Relaxed structures: PtS2 on ZrNCl

In the stack, the two sheets are strained by up to about 3% to share a cell.

The stack (Cl14N14Pt7S14Zr14), relaxed in r2SCAN+rVV10:
63
Lattice="9.4351 0 0 4.7175 8.171 0 0 0 26.0867" pbc="T T F"
Cl 2.021 0.388 6.97
Cl 8.089 1.556 6.97
Cl 4.717 2.724 6.971
Cl 10.785 3.89 6.971
Cl 7.411 5.057 6.971
Cl 4.043 6.227 6.97
Cl 10.109 7.395 6.971
Zr 0 0 8.787
Zr 6.065 1.168 8.786
Zr 2.697 2.334 8.787
Zr 8.763 3.502 8.787
Zr 5.39 4.668 8.786
Zr 11.456 5.838 8.787
Zr 8.087 7.002 8.786
N 4.043 0.777 9.256
N 10.11 1.945 9.255
N 6.741 3.113 9.256
N 3.369 4.281 9.256
N 9.435 5.447 9.255
N 6.065 6.614 9.255
N 12.13 7.783 9.255
N 9.434 0 10.977
N 6.064 1.168 10.977
N 2.697 2.335 10.977
N 8.762 3.501 10.978
N 5.391 4.667 10.977
N 11.456 5.837 10.978
N 8.088 7.003 10.977
Zr 4.045 0.778 11.446
Zr 10.111 1.945 11.445
Zr 6.74 3.112 11.447
Zr 3.369 4.28 11.447
Zr 9.435 5.447 11.449
Zr 6.064 6.613 11.443
Zr 12.13 7.784 11.445
Cl 2.017 0.398 13.252
Cl 8.079 1.55 13.261
Cl 4.72 2.724 13.27
Cl 10.78 3.89 13.269
Cl 7.42 5.063 13.262
Cl 4.05 6.218 13.251
Cl 10.11 7.392 13.267
S 5.702 0.949 16.611
S 9.077 2.12 16.619
S 3.005 3.284 16.61
S 6.372 4.449 16.618
S 9.744 5.617 16.614
S 13.111 6.791 16.625
S 7.052 7.944 16.626
Pt 0.311 0.171 17.842
Pt 3.68 1.338 17.838
Pt 7.049 2.505 17.838
Pt 10.421 3.674 17.839
Pt 4.352 4.839 17.839
Pt 7.724 6.004 17.844
Pt 11.092 7.176 17.84
S 7.723 0.56 19.065
S 1.66 1.728 19.064
S 5.026 2.894 19.063
S 8.399 4.056 19.065
S 11.767 5.23 19.065
S 5.699 6.394 19.065
S 9.072 7.565 19.064
